Relaxed crystal structures

SnSiO4 (Cmmm), relaxed in r2SCAN:
{"group": "Cmmm", "cell": {"a": 6.422, "b": 6.25, "c": 2.945}, "sites": [["Sn", "2a", 0, 0, 0], ["Si", "2c", 0.5, 0, 0.5], ["O", "4g", 0.3224, 0, 0], ["O", "4j", 0, 0.2195, 0.5]]}

SnSiO4 (P2/c), relaxed in r2SCAN:
{"group": "P2/c", "cell": {"a": 4.466, "b": 5.371, "c": 4.82, "beta": 93.46}, "sites": [["Si", "2e", 0, 0.1468, 0.25], ["Sn", "2f", 0.5, 0.6807, 0.25], ["O", "4g", 0.2487, 0.3699, 0.3924], ["O", "4g", 0.2091, 0.0966, 0.9437]]}
